Relaxed structures from a DFT study of gaseous Zr(OMe)4(NH3); name: amminetetramethoxozirconium

They can include metastable forms and fragments. An ion may have rearranged or come apart. Learned potentials proposed many of the starting structures.

The neutral form of Zr(OMe)4(NH3) (4 C, 15 H, 1 N, 4 O and 1 Zr atoms, singlet), relaxed in ωB97X-D3(BJ):
25
pbc="F F F"
Zr 0.424 0.141 0.08
C 1.037 -1.371 -2.64
O 1.346 -0.619 -1.501
H 1.61 -2.317 -2.655
H 1.288 -0.812 -3.561
H -0.039 -1.627 -2.683
C 0.043 -1.557 2.726
O 0.739 -0.738 1.83
H -0.072 -1.06 3.707
H -0.97 -1.805 2.353
H 0.583 -2.507 2.892
C -2.671 -0.925 -0.519
O -1.376 -0.478 -0.266
H -2.709 -1.519 -1.45
H -3.368 -0.075 -0.628
H -3.037 -1.562 0.307
C -0.944 3.008 -0.066
O 0.104 2.096 0.092
H -1.069 3.627 0.842
H -0.748 3.691 -0.914
H -1.906 2.496 -0.261
N 2.695 0.902 0.53
H 3.004 0.519 1.417
H 2.721 1.915 0.574
H 3.314 0.582 -0.207

The cation of Zr(OMe)4(NH3) (4 C, 15 H, 1 N, 4 O and 1 Zr atoms, charge +1, doublet), relaxed in ωB97X-D3(BJ):
25
pbc="F F F"
Zr 0.257 0.085 0.26
C 1.352 -1.482 -2.459
O 0.897 -0.781 -1.322
H 2.423 -1.718 -2.356
H 1.209 -0.873 -3.366
H 0.797 -2.427 -2.571
C 0.03 -1.61 3.096
O 0.211 -0.882 1.9
H 0.394 -1.023 3.954
H -1.039 -1.826 3.244
H 0.585 -2.56 3.049
C -2.427 -0.842 -1.463
O -1.885 -0.606 -0.225
H -2.708 -1.922 -1.468
H -1.75 -0.618 -2.301
H -3.402 -0.319 -1.535
C -1.135 3.094 0.07
O -0.479 1.846 0.122
H -2.217 2.959 0.229
H -0.746 3.759 0.858
H -0.974 3.568 -0.911
N 2.392 0.94 0.739
H 2.395 1.498 1.591
H 2.743 1.538 -0.007
H 3.077 0.199 0.872

The neutral form of Zr(OMe)3(NH3) (3 C, 12 H, 1 N, 3 O and 1 Zr atoms, doublet), relaxed in ωB97X-D3(BJ):
20
pbc="F F F"
Zr 0.293 0.058 0.296
C 2.392 -0.137 -2.276
O 1.459 -0.07 -1.244
H 2.339 -1.114 -2.792
H 3.42 -0.011 -1.89
H 2.21 0.655 -3.025
C -0.891 -2.999 0.322
O -0.394 -1.748 0.688
H -1.887 -2.914 -0.152
H -0.219 -3.507 -0.396
H -0.996 -3.655 1.206
C -1.304 2.809 -0.49
O -0.647 1.79 0.2
H -0.658 3.249 -1.272
H -1.6 3.624 0.198
H -2.223 2.437 -0.982
N -0.242 0.352 2.649
H -1.254 0.297 2.725
H 0.048 1.257 3.003
H 0.155 -0.375 3.234

The cation of Zr(OMe)3(NH3) (3 C, 12 H, 1 N, 3 O and 1 Zr atoms, charge +1, singlet), relaxed in ωB97X-D3(BJ):
20
pbc="F F F"
Zr 0.043 0.031 0.165
C 2.811 -0.033 -1.627
O 1.697 0.02 -0.754
H 2.87 -1.024 -2.101
H 3.733 0.149 -1.055
H 2.713 0.739 -2.406
C -1.519 -2.875 0.1
O -0.837 -1.642 0.253
H -2.533 -2.695 -0.289
H -0.968 -3.522 -0.599
H -1.59 -3.377 1.076
C -1.934 2.53 -0.693
O -1.075 1.513 -0.204
H -1.468 3.031 -1.555
H -2.112 3.27 0.102
H -2.895 2.091 -0.999
N 0.685 0.401 2.369
H -0.109 0.422 3.01
H 1.172 1.29 2.488
H 1.317 -0.32 2.718

The anion of Zr(OMe)3(NH3) (3 C, 12 H, 1 N, 3 O and 1 Zr atoms, charge -1, singlet), relaxed in ωB97X-D3(BJ):
20
pbc="F F F"
Zr -0.212 -0.067 -0.114
C 0.718 -0.89 -3.203
O 0.471 -0.52 -1.892
H 1.122 -0.041 -3.791
H -0.205 -1.236 -3.706
H 1.457 -1.715 -3.255
C 1.017 -2.481 1.822
O 0.327 -1.572 1.038
H 0.41 -2.808 2.689
H 1.287 -3.387 1.244
H 1.956 -2.046 2.22
C 0.093 3.244 0.054
O -0.235 1.902 -0.06
H 0.059 3.749 -0.931
H 1.113 3.38 0.466
H -0.61 3.775 0.726
N -1.987 0.149 1.476
H -2.695 0.819 1.183
H -1.622 0.479 2.374
H -2.463 -0.732 1.66
